Relaxed structures from a DFT study of P at the Σ5 (001) twist grain boundary in fcc Cu

They can include metastable forms and reference structures, such as a clean host or a free molecule. Learned potentials proposed many of the starting structures, and made any amorphous part.

A periodic cell (Cu149P), relaxed in r2SCAN with the first 20 atoms held:
150
Lattice="5.6536 5.6536 0 -5.6536 5.6536 0 -2.8221 -0.5261 27.4167" pbc="T T T"
Cu 0.778 2.521 0.184
Cu -0.217 4.824 0.183
Cu -3.695 6.005 0.18
Cu 1.959 6.004 0.18
Cu -1.391 6.999 0.187
Cu 4.263 6.999 0.187
Cu 0.778 8.175 0.184
Cu -0.217 10.479 0.183
Cu -1.39 2.632 25.441
Cu -3.695 3.625 25.447
Cu -5.87 4.803 25.442
Cu -0.216 4.804 25.442
Cu -4.876 7.107 25.445
Cu 0.778 7.106 25.445
Cu -1.39 8.286 25.441
Cu -3.695 9.279 25.447
Cu -2.543 0.307 25.665
Cu -2.543 5.96 25.665
Cu -5.37 3.142 27.379
Cu 0.284 3.142 27.379
Cu -0.885 3.105 1.92
Cu -4.228 4.216 1.92
Cu 1.427 4.216 1.92
Cu -2.001 5.331 1.917
Cu 3.653 5.331 1.919
Cu -3.112 7.64 1.924
Cu 2.542 7.64 1.923
Cu -0.885 8.757 1.921
Cu 0.273 0.831 1.983
Cu 0.272 6.486 1.983
Cu -1.443 1.385 3.723
Cu 0.826 2.524 3.723
Cu -2.567 3.646 3.733
Cu 3.088 3.646 3.735
Cu -0.306 4.77 3.721
Cu -3.69 5.905 3.727
Cu 1.964 5.907 3.726
Cu -1.443 7.039 3.724
Cu 0.825 8.178 3.724
Cu -0.306 10.423 3.724
Cu 0.249 0.806 5.506
Cu -0.881 3.068 5.515
Cu -4.274 4.198 5.519
Cu 1.379 4.201 5.515
Cu -2.009 5.327 5.516
Cu 3.644 5.327 5.519
Cu 0.247 6.461 5.507
Cu -3.143 7.591 5.516
Cu 2.51 7.592 5.516
Cu -0.879 8.721 5.519
Cu -1.455 1.357 7.299
Cu 0.803 2.492 7.3
Cu -2.585 3.621 7.304
Cu -0.323 4.751 7.309
Cu -3.72 5.882 7.3
Cu 1.93 5.882 7.299
Cu -1.457 7.01 7.303
Cu 0.805 8.141 7.308
Cu -2.589 9.275 7.304
Cu -0.323 10.407 7.313
Cu -0.902 3.033 9.093
Cu -4.28 4.176 9.097
Cu 1.358 4.171 9.101
Cu -2.034 5.306 9.092
Cu 3.61 5.311 9.088
Cu -5.423 6.448 9.097
Cu 0.23 6.43 9.101
Cu -3.171 7.567 9.087
Cu 2.498 7.563 9.084
Cu -0.904 8.689 9.087
Cu -6.009 4.736 10.824
Cu -1.494 1.341 10.919
Cu 0.781 2.458 10.923
Cu -2.596 3.569 10.901
Cu -0.367 4.709 10.866
Cu -3.714 5.889 10.888
Cu 1.927 5.872 10.896
Cu -1.492 7.003 10.891
Cu 0.811 8.109 10.868
Cu -2.621 9.228 10.88
Cu -4.323 4.2 12.595
Cu 1.285 4.208 12.614
Cu -2.036 5.235 12.648
Cu -5.46 6.363 12.62
Cu 0.149 6.408 12.64
Cu -0.826 8.711 12.608
Cu 3.606 5.183 12.668
Cu -3.217 1.887 12.78
Cu -0.887 2.994 12.788
Cu -3.137 7.609 12.833
Cu -5.862 4.774 14.561
Cu -0.282 4.867 14.587
Cu -3.479 3.689 14.734
Cu 2.176 3.821 14.744
Cu -4.796 7.294 14.724
Cu -2.62 6.073 14.784
Cu 3.173 6.133 14.793
Cu 0.866 7.178 14.763
Cu -1.41 8.188 14.812
P -1.356 2.609 14.996
Cu -0.768 0.905 16.541
Cu -4.231 5.425 16.503
Cu 1.448 5.448 16.515
Cu -0.803 6.548 16.539
Cu 0.324 8.848 16.521
Cu -1.899 9.989 16.537
Cu -3.086 2.06 16.602
Cu 0.344 3.236 16.555
Cu -1.927 4.343 16.556
Cu -3.093 7.721 16.579
Cu -2.507 0.345 18.335
Cu -3.651 3.753 18.343
Cu 2.014 3.752 18.34
Cu -5.9 4.875 18.342
Cu -2.515 5.999 18.33
Cu -4.774 7.129 18.342
Cu 0.879 7.136 18.333
Cu -1.373 8.266 18.328
Cu -1.371 2.618 18.374
Cu -0.243 4.88 18.354
Cu -0.824 0.902 20.129
Cu -3.089 2.035 20.121
Cu -5.349 3.168 20.136
Cu 0.317 3.167 20.139
Cu -1.954 4.303 20.128
Cu -4.214 5.427 20.131
Cu 1.442 5.431 20.13
Cu -0.821 6.565 20.124
Cu -3.08 7.686 20.119
Cu -1.953 9.946 20.125
Cu -2.528 0.329 21.904
Cu -1.404 2.589 21.912
Cu -3.648 3.719 21.914
Cu -5.919 4.857 21.916
Cu -0.264 4.859 21.913
Cu -2.525 5.983 21.904
Cu -4.786 7.105 21.913
Cu 0.867 7.107 21.914
Cu -1.405 8.242 21.917
Cu -3.647 9.373 21.915
Cu -5.36 3.143 23.65
Cu 0.293 3.143 23.649
Cu -3.091 1.987 23.711
Cu -1.98 4.298 23.713
Cu -4.206 5.412 23.712
Cu 1.448 5.413 23.712
Cu -6.516 6.526 23.708
Cu -0.863 6.525 23.708
Cu -3.093 7.64 23.711
Cu -1.979 9.953 23.712

A periodic cell (Cu149P), relaxed in r2SCAN with the first 20 atoms held:
150
Lattice="5.6536 5.6536 0 -5.6536 5.6536 0 -2.8221 -0.5261 27.4167" pbc="T T T"
Cu 0.778 2.521 0.184
Cu -0.217 4.824 0.183
Cu -3.695 6.005 0.18
Cu 1.959 6.004 0.18
Cu -1.391 6.999 0.187
Cu 4.263 6.999 0.187
Cu 0.778 8.175 0.184
Cu -0.217 10.479 0.183
Cu -1.39 2.632 25.441
Cu -3.695 3.625 25.447
Cu -5.87 4.803 25.442
Cu -0.216 4.804 25.442
Cu -4.876 7.107 25.445
Cu 0.778 7.106 25.445
Cu -1.39 8.286 25.441
Cu -3.695 9.279 25.447
Cu -2.543 0.307 25.665
Cu -2.543 5.96 25.665
Cu -5.37 3.142 27.379
Cu 0.284 3.142 27.379
Cu -0.86 3.109 1.923
Cu -4.203 4.221 1.918
Cu 1.452 4.222 1.917
Cu -1.976 5.337 1.92
Cu 3.678 5.338 1.919
Cu -3.087 7.646 1.922
Cu 2.566 7.647 1.922
Cu -0.86 8.762 1.924
Cu 0.298 0.838 1.984
Cu 0.297 6.492 1.982
Cu -1.394 1.397 3.726
Cu 0.876 2.535 3.723
Cu -2.52 3.658 3.734
Cu 3.136 3.659 3.733
Cu -0.257 4.781 3.72
Cu -3.641 5.918 3.724
Cu 2.013 5.919 3.722
Cu -1.395 7.05 3.726
Cu 0.875 8.189 3.725
Cu -0.256 10.434 3.724
Cu 0.323 0.823 5.508
Cu -0.808 3.086 5.515
Cu -4.202 4.219 5.519
Cu 1.45 4.219 5.515
Cu -1.938 5.344 5.516
Cu 3.716 5.346 5.517
Cu 0.32 6.476 5.504
Cu -3.071 7.609 5.516
Cu 2.582 7.609 5.516
Cu -0.808 8.738 5.519
Cu -1.361 1.38 7.299
Cu 0.898 2.515 7.301
Cu -2.491 3.643 7.305
Cu -0.229 4.777 7.308
Cu -3.622 5.907 7.306
Cu 2.027 5.907 7.3
Cu -1.359 7.03 7.3
Cu 0.898 8.164 7.303
Cu -2.492 9.299 7.301
Cu -0.232 10.431 7.312
Cu -0.785 3.069 9.092
Cu -4.169 4.2 9.087
Cu 1.487 4.202 9.093
Cu -1.91 5.334 9.1
Cu 3.727 5.334 9.095
Cu -5.309 6.478 9.096
Cu 0.35 6.462 9.103
Cu -3.043 7.601 9.084
Cu 2.607 7.586 9.086
Cu -0.79 8.713 9.089
Cu -5.868 4.752 10.821
Cu -1.367 1.393 10.886
Cu 0.953 2.511 10.901
Cu -2.482 3.615 10.889
Cu -0.19 4.74 10.866
Cu -3.588 5.918 10.869
Cu 2.063 5.886 10.923
Cu -1.353 7.034 10.897
Cu 0.947 8.138 10.882
Cu -2.473 9.266 10.918
Cu -0.713 3.073 12.647
Cu -4.19 4.28 12.608
Cu -1.889 5.255 12.641
Cu 3.817 5.302 12.618
Cu -5.333 6.44 12.594
Cu 0.31 6.395 12.615
Cu -0.663 8.72 12.664
Cu -3.081 1.967 12.832
Cu 1.528 4.223 12.788
Cu -3.02 7.549 12.783
Cu -0.334 4.826 14.591
Cu -5.895 4.896 14.558
Cu 2.893 5.959 14.723
Cu -4.809 7.271 14.736
Cu 0.721 7.279 14.745
Cu -1.538 2.479 14.785
Cu -3.649 3.698 14.809
Cu -2.641 5.975 14.768
Cu -1.591 8.273 14.792
P 1.924 3.741 14.993
Cu -0.889 0.872 16.505
Cu -2.011 4.298 16.539
Cu -4.313 5.428 16.523
Cu -0.908 6.55 16.515
Cu 0.205 8.861 16.535
Cu -2.019 9.988 16.537
Cu -3.181 2.01 16.579
Cu 0.19 3.175 16.553
Cu 1.304 5.443 16.556
Cu -3.176 7.675 16.604
Cu -1.459 2.589 18.332
Cu -3.727 3.728 18.329
Cu -5.99 4.857 18.343
Cu -2.597 5.983 18.332
Cu 3.065 5.984 18.341
Cu -4.87 7.109 18.343
Cu 0.787 7.119 18.338
Cu -1.459 8.253 18.335
Cu 1.921 3.733 18.374
Cu -0.341 4.859 18.354
Cu -0.889 0.894 20.133
Cu -3.148 2.025 20.12
Cu -5.406 3.15 20.134
Cu 0.237 3.15 20.139
Cu -2.022 4.284 20.124
Cu -4.282 5.408 20.126
Cu 1.373 5.421 20.128
Cu -0.892 6.549 20.129
Cu -3.151 7.671 20.12
Cu -2.012 9.936 20.129
Cu -2.572 0.319 21.904
Cu -1.45 2.582 21.916
Cu -3.693 3.709 21.916
Cu -5.963 4.847 21.915
Cu -0.31 4.849 21.912
Cu -2.574 5.972 21.904
Cu -4.832 7.095 21.913
Cu 0.822 7.096 21.914
Cu -1.449 8.233 21.914
Cu -3.694 9.364 21.911
Cu -5.385 3.137 23.649
Cu 0.271 3.138 23.649
Cu -3.114 1.982 23.711
Cu -2.002 4.295 23.713
Cu -4.229 5.408 23.711
Cu 1.424 5.407 23.71
Cu -6.539 6.52 23.709
Cu -0.886 6.519 23.71
Cu -3.114 7.636 23.711
Cu -2.004 9.947 23.713

A periodic cell (Cu149P), relaxed in r2SCAN with the first 20 atoms held:
150
Lattice="5.6536 5.6536 0 -5.6536 5.6536 0 -2.8221 -0.5261 27.4167" pbc="T T T"
Cu 0.778 2.521 0.184
Cu -0.217 4.824 0.183
Cu -3.695 6.005 0.18
Cu 1.959 6.004 0.18
Cu -1.391 6.999 0.187
Cu 4.263 6.999 0.187
Cu 0.778 8.175 0.184
Cu -0.217 10.479 0.183
Cu -1.39 2.632 25.441
Cu -3.695 3.625 25.447
Cu -5.87 4.803 25.442
Cu -0.216 4.804 25.442
Cu -4.876 7.107 25.445
Cu 0.778 7.106 25.445
Cu -1.39 8.286 25.441
Cu -3.695 9.279 25.447
Cu -2.543 0.307 25.665
Cu -2.543 5.96 25.665
Cu -5.37 3.142 27.379
Cu 0.284 3.142 27.379
Cu -0.864 3.104 1.924
Cu -4.207 4.216 1.92
Cu 1.446 4.216 1.917
Cu -1.98 5.331 1.92
Cu 3.673 5.332 1.919
Cu -3.092 7.641 1.923
Cu 2.561 7.641 1.924
Cu -0.864 8.757 1.925
Cu 0.293 0.833 1.984
Cu 0.293 6.486 1.983
Cu -1.404 1.386 3.727
Cu 0.866 2.525 3.726
Cu -2.527 3.647 3.735
Cu 3.125 3.647 3.735
Cu -0.265 4.771 3.722
Cu -3.65 5.908 3.725
Cu 2.003 5.907 3.726
Cu -1.403 7.039 3.727
Cu 0.866 8.177 3.726
Cu -0.267 10.424 3.724
Cu 0.308 0.806 5.507
Cu -0.822 3.07 5.519
Cu -4.216 4.203 5.517
Cu 1.437 4.202 5.522
Cu -1.951 5.328 5.519
Cu 3.701 5.329 5.52
Cu 0.307 6.46 5.51
Cu -3.085 7.591 5.52
Cu 2.567 7.594 5.519
Cu -0.822 8.723 5.52
Cu -1.379 1.36 7.299
Cu 0.878 2.486 7.303
Cu -2.514 3.621 7.31
Cu -0.252 4.754 7.314
Cu -3.64 5.879 7.309
Cu 2.01 5.89 7.303
Cu -1.377 7.009 7.303
Cu 0.878 8.15 7.31
Cu -2.504 9.276 7.306
Cu -0.246 10.412 7.314
Cu -0.814 3.031 9.096
Cu -4.196 4.178 9.109
Cu 1.462 4.173 9.064
Cu -1.941 5.305 9.106
Cu 3.715 5.317 9.095
Cu -5.333 6.444 9.106
Cu 0.326 6.444 9.104
Cu -3.063 7.561 9.084
Cu 2.587 7.566 9.096
Cu -0.805 8.691 9.098
Cu -0.253 4.727 10.838
Cu -1.399 1.361 10.937
Cu 0.908 2.442 10.886
Cu -2.498 3.593 10.917
Cu -5.913 4.723 10.858
Cu -3.626 5.893 10.901
Cu 2.065 5.888 10.902
Cu -1.373 6.993 10.926
Cu 0.939 8.109 10.901
Cu -2.474 9.209 10.881
P 1.48 4.176 12.435
Cu -4.231 4.256 12.629
Cu 0.35 6.311 12.648
Cu -0.64 3.104 12.709
Cu 3.688 5.143 12.718
Cu -1.955 5.257 12.678
Cu -5.445 6.37 12.656
Cu -0.642 8.626 12.689
Cu -3.096 7.575 12.849
Cu -3.024 2.018 12.882
Cu 1.956 3.792 14.644
Cu -5.948 4.832 14.605
Cu -0.37 4.897 14.657
Cu -1.475 2.582 14.844
Cu -3.628 3.731 14.827
Cu -2.657 6.032 14.799
Cu 3.04 6.078 14.821
Cu -4.843 7.201 14.788
Cu 0.802 7.257 14.77
Cu -1.522 8.229 14.822
Cu -0.866 0.896 16.547
Cu 0.252 3.215 16.532
Cu -4.298 5.436 16.545
Cu 1.349 5.444 16.515
Cu -0.88 6.566 16.538
Cu -2.027 9.979 16.512
Cu -3.162 2.051 16.611
Cu -1.994 4.328 16.568
Cu -3.174 7.729 16.569
Cu 0.227 8.866 16.551
Cu -1.433 2.61 18.334
Cu -3.713 3.748 18.345
Cu 1.942 3.751 18.337
Cu -5.978 4.872 18.344
Cu -0.309 4.875 18.347
Cu -2.578 6.009 18.331
Cu 3.075 5.992 18.332
Cu -4.843 7.134 18.339
Cu 0.801 7.129 18.341
Cu -1.448 8.269 18.329
Cu -0.876 0.906 20.126
Cu -3.135 2.033 20.113
Cu -5.399 3.165 20.131
Cu 0.259 3.165 20.133
Cu -2.002 4.297 20.118
Cu -4.267 5.427 20.122
Cu 1.389 5.427 20.125
Cu -0.878 6.56 20.125
Cu -3.136 7.689 20.117
Cu -2.003 9.947 20.124
Cu -2.562 0.327 21.902
Cu -1.44 2.59 21.91
Cu -3.683 3.718 21.908
Cu -5.954 4.857 21.912
Cu -0.3 4.857 21.912
Cu -2.564 5.98 21.9
Cu -4.822 7.105 21.911
Cu 0.831 7.105 21.908
Cu -1.44 8.241 21.914
Cu -3.683 9.372 21.912
Cu -5.378 3.142 23.648
Cu 0.275 3.143 23.648
Cu -3.11 1.987 23.707
Cu -1.999 4.298 23.711
Cu -4.224 5.412 23.71
Cu 1.43 5.413 23.71
Cu -6.535 6.526 23.707
Cu -0.882 6.524 23.708
Cu -3.11 7.64 23.71
Cu -1.998 9.951 23.713

A periodic cell (Cu149P), relaxed in r2SCAN with the first 20 atoms held:
150
Lattice="5.6536 5.6536 0 -5.6536 5.6536 0 -2.8221 -0.5261 27.4167" pbc="T T T"
Cu 0.778 2.521 0.184
Cu -0.217 4.824 0.183
Cu -3.695 6.005 0.18
Cu 1.959 6.004 0.18
Cu -1.391 6.999 0.187
Cu 4.263 6.999 0.187
Cu 0.778 8.175 0.184
Cu -0.217 10.479 0.183
Cu -1.39 2.632 25.441
Cu -3.695 3.625 25.447
Cu -5.87 4.803 25.442
Cu -0.216 4.804 25.442
Cu -4.876 7.107 25.445
Cu 0.778 7.106 25.445
Cu -1.39 8.286 25.441
Cu -3.695 9.279 25.447
Cu -2.543 0.307 25.665
Cu -2.543 5.96 25.665
Cu -5.37 3.142 27.379
Cu 0.284 3.142 27.379
Cu -0.889 3.109 1.919
Cu -4.232 4.22 1.922
Cu 1.422 4.22 1.921
Cu -2.005 5.335 1.918
Cu 3.649 5.335 1.92
Cu -3.116 7.644 1.924
Cu 2.537 7.644 1.924
Cu -0.889 8.762 1.922
Cu 0.269 0.836 1.984
Cu 0.268 6.489 1.984
Cu -1.451 1.394 3.725
Cu 0.817 2.532 3.725
Cu -2.575 3.655 3.734
Cu 3.078 3.654 3.736
Cu -0.315 4.777 3.724
Cu -3.697 5.914 3.727
Cu 1.956 5.914 3.729
Cu -1.451 7.046 3.725
Cu 0.819 8.185 3.725
Cu -0.314 10.432 3.724
Cu 0.237 0.818 5.509
Cu -0.894 3.08 5.522
Cu -4.286 4.211 5.518
Cu 1.367 4.212 5.52
Cu -2.021 5.34 5.521
Cu 3.632 5.339 5.519
Cu 0.235 6.472 5.509
Cu -3.155 7.604 5.519
Cu 2.497 7.604 5.521
Cu -0.892 8.733 5.516
Cu -1.472 1.366 7.303
Cu 0.792 2.506 7.304
Cu -2.609 3.639 7.308
Cu -0.34 4.772 7.312
Cu -3.736 5.899 7.3
Cu 1.915 5.897 7.302
Cu -1.474 7.032 7.309
Cu 0.783 8.157 7.31
Cu -2.599 9.293 7.31
Cu -0.337 10.417 7.315
Cu -0.923 3.054 9.064
Cu -4.308 4.198 9.107
Cu 1.347 4.192 9.102
Cu -2.063 5.333 9.096
Cu 3.595 5.324 9.099
Cu -5.436 6.457 9.096
Cu 0.209 6.457 9.107
Cu -3.184 7.584 9.095
Cu 2.464 7.578 9.084
Cu -0.92 8.712 9.109
Cu -0.372 4.768 10.839
Cu -1.546 1.34 10.885
Cu 0.79 2.454 10.899
Cu -2.658 3.61 10.885
Cu -6.032 4.778 10.86
Cu -3.735 5.916 10.938
Cu 1.895 5.887 10.925
Cu -1.503 7.013 10.917
Cu 0.794 8.143 10.899
Cu -2.641 9.233 10.901
P -0.923 3.037 12.439
Cu 1.206 4.163 12.647
Cu -0.841 8.746 12.629
Cu -4.387 4.308 12.654
Cu -2 5.159 12.711
Cu 3.52 5.157 12.697
Cu -5.607 6.484 12.714
Cu 0.166 6.47 12.675
Cu -3.18 1.969 12.854
Cu -3.083 7.551 12.878
Cu -1.315 2.579 14.647
Cu -5.927 4.826 14.605
Cu -0.209 4.905 14.659
Cu -3.553 3.727 14.789
Cu 2.153 3.738 14.771
Cu -2.52 6.013 14.843
Cu 3.124 6.056 14.824
Cu -4.682 7.151 14.816
Cu 0.925 7.195 14.797
Cu -1.377 8.17 14.831
Cu -0.779 0.911 16.512
Cu 0.339 3.187 16.515
Cu -1.891 4.285 16.535
Cu -4.21 5.405 16.546
Cu 1.46 5.419 16.538
Cu 0.332 8.835 16.546
Cu -3.03 2.058 16.568
Cu -0.776 6.534 16.568
Cu -3.056 7.701 16.611
Cu -1.894 9.966 16.555
Cu -2.492 0.335 18.328
Cu -1.354 2.596 18.338
Cu -3.627 3.726 18.34
Cu 2.022 3.737 18.343
Cu -0.23 4.849 18.347
Cu -5.887 4.864 18.345
Cu -2.497 5.973 18.334
Cu -4.769 7.117 18.335
Cu 0.902 7.118 18.331
Cu -1.356 8.252 18.345
Cu -0.813 0.893 20.125
Cu -3.072 2.021 20.117
Cu -5.332 3.153 20.133
Cu 0.321 3.151 20.135
Cu -1.94 4.281 20.124
Cu -4.202 5.414 20.125
Cu 1.453 5.417 20.125
Cu -0.809 6.546 20.119
Cu -3.075 7.674 20.112
Cu -1.94 9.938 20.123
Cu -2.52 0.319 21.904
Cu -1.397 2.579 21.913
Cu -3.64 3.71 21.912
Cu -5.91 4.848 21.911
Cu -0.257 4.848 21.912
Cu -2.518 5.973 21.899
Cu -4.779 7.095 21.911
Cu 0.874 7.097 21.911
Cu -1.398 8.231 21.909
Cu -3.641 9.364 21.91
Cu -5.357 3.138 23.648
Cu 0.298 3.137 23.648
Cu -3.088 1.982 23.712
Cu -1.976 4.293 23.711
Cu -4.201 5.408 23.712
Cu 1.452 5.408 23.712
Cu -6.513 6.519 23.708
Cu -0.859 6.52 23.707
Cu -3.088 7.635 23.71
Cu -1.975 9.946 23.709

A periodic cell (Cu149P), relaxed in r2SCAN with the first 20 atoms held:
150
Lattice="5.6536 5.6536 0 -5.6536 5.6536 0 -2.8221 -0.5261 27.4167" pbc="T T T"
Cu 0.778 2.521 0.184
Cu -0.217 4.824 0.183
Cu -3.695 6.005 0.18
Cu 1.959 6.004 0.18
Cu -1.391 6.999 0.187
Cu 4.263 6.999 0.187
Cu 0.778 8.175 0.184
Cu -0.217 10.479 0.183
Cu -1.39 2.632 25.441
Cu -3.695 3.625 25.447
Cu -5.87 4.803 25.442
Cu -0.216 4.804 25.442
Cu -4.876 7.107 25.445
Cu 0.778 7.106 25.445
Cu -1.39 8.286 25.441
Cu -3.695 9.279 25.447
Cu -2.543 0.307 25.665
Cu -2.543 5.96 25.665
Cu -5.37 3.142 27.379
Cu 0.284 3.142 27.379
Cu -0.888 3.126 1.919
Cu -4.23 4.238 1.921
Cu 1.423 4.238 1.921
Cu -2.003 5.354 1.92
Cu 3.65 5.354 1.921
Cu -3.115 7.665 1.92
Cu 2.538 7.663 1.922
Cu -0.888 8.781 1.919
Cu 0.269 0.856 1.984
Cu 0.27 6.509 1.983
Cu -1.449 1.429 3.724
Cu 0.82 2.569 3.724
Cu -2.572 3.691 3.733
Cu 3.081 3.691 3.734
Cu -0.311 4.813 3.722
Cu -3.695 5.952 3.724
Cu 1.959 5.951 3.725
Cu -1.449 7.085 3.722
Cu 0.818 8.223 3.725
Cu -0.313 10.468 3.724
Cu 0.239 0.872 5.507
Cu -0.889 3.134 5.514
Cu -4.282 4.268 5.516
Cu 1.371 4.269 5.517
Cu -2.018 5.395 5.515
Cu 3.636 5.394 5.519
Cu 0.239 6.526 5.505
Cu -3.153 7.657 5.516
Cu 2.501 7.657 5.515
Cu -0.892 8.789 5.519
Cu -1.467 1.447 7.303
Cu 0.791 2.58 7.3
Cu -2.596 3.708 7.302
Cu 3.053 3.707 7.309
Cu -0.338 4.838 7.308
Cu -3.732 5.97 7.3
Cu 1.921 5.972 7.302
Cu -1.467 7.097 7.302
Cu 0.79 8.232 7.3
Cu -0.336 10.493 7.313
Cu -0.918 3.152 9.102
Cu -4.298 4.282 9.096
Cu 1.34 4.281 9.1
Cu -2.057 5.414 9.093
Cu 3.598 5.416 9.087
Cu 0.216 6.545 9.091
Cu -5.434 6.555 9.091
Cu -3.18 7.667 9.085
Cu 2.476 7.683 9.085
Cu -0.914 8.791 9.096
Cu -6.014 4.866 10.823
Cu -1.52 1.478 10.884
Cu 0.783 2.581 10.898
Cu -2.632 3.73 10.921
Cu -0.382 4.877 10.863
Cu -3.751 6.006 10.92
Cu 1.912 6.003 10.889
Cu -1.521 7.106 10.903
Cu 0.797 8.224 10.884
Cu -2.636 9.351 10.87
Cu -0.881 3.226 12.614
Cu -4.388 4.315 12.613
Cu 1.312 4.361 12.635
Cu 3.612 5.332 12.614
Cu 0.148 6.545 12.646
Cu -0.888 8.831 12.595
Cu -5.566 6.554 12.668
Cu -3.143 2.005 12.834
Cu -2.097 5.394 12.787
Cu -3.202 7.727 12.79
Cu -5.984 4.745 14.558
Cu -0.233 4.819 14.588
Cu -3.465 3.69 14.723
Cu -1.419 8.031 14.742
Cu -1.294 2.378 14.756
Cu 2.078 3.678 14.764
Cu 3.084 5.958 14.809
Cu -4.638 7.033 14.794
Cu 0.963 7.17 14.78
P -2.5 5.91 14.984
Cu -0.773 0.791 16.538
Cu 0.341 3.102 16.516
Cu -4.206 5.315 16.536
Cu 1.442 5.353 16.535
Cu 0.321 8.776 16.505
Cu -1.91 9.877 16.524
Cu -3.045 1.988 16.58
Cu -1.875 4.208 16.556
Cu -0.763 6.473 16.552
Cu -3.049 7.629 16.604
Cu -2.496 0.268 18.326
Cu -1.356 2.534 18.338
Cu -3.635 3.666 18.344
Cu 2.028 3.667 18.333
Cu -5.884 4.791 18.343
Cu -4.764 7.053 18.336
Cu 0.89 7.062 18.332
Cu -1.352 8.195 18.342
Cu -0.226 4.791 18.352
Cu -2.493 5.918 18.372
Cu -3.077 1.971 20.119
Cu -5.333 3.106 20.142
Cu 0.323 3.104 20.138
Cu -1.94 4.229 20.129
Cu -4.208 5.367 20.13
Cu 1.456 5.365 20.123
Cu -6.469 6.501 20.124
Cu -0.805 6.502 20.128
Cu -3.074 7.633 20.12
Cu -1.938 9.894 20.125
Cu -2.52 0.287 21.906
Cu -1.397 2.546 21.914
Cu -3.641 3.678 21.915
Cu -5.912 4.819 21.916
Cu -0.256 4.817 21.912
Cu -2.519 5.941 21.902
Cu -4.778 7.064 21.913
Cu 0.877 7.062 21.915
Cu -1.397 8.201 21.913
Cu -3.639 9.332 21.915
Cu -5.356 3.12 23.648
Cu 0.297 3.121 23.648
Cu -3.087 1.966 23.713
Cu -1.975 4.277 23.709
Cu -4.201 5.392 23.714
Cu 1.451 5.391 23.713
Cu -6.512 6.505 23.709
Cu -0.86 6.504 23.709
Cu -3.088 7.619 23.713
Cu -1.976 9.931 23.709
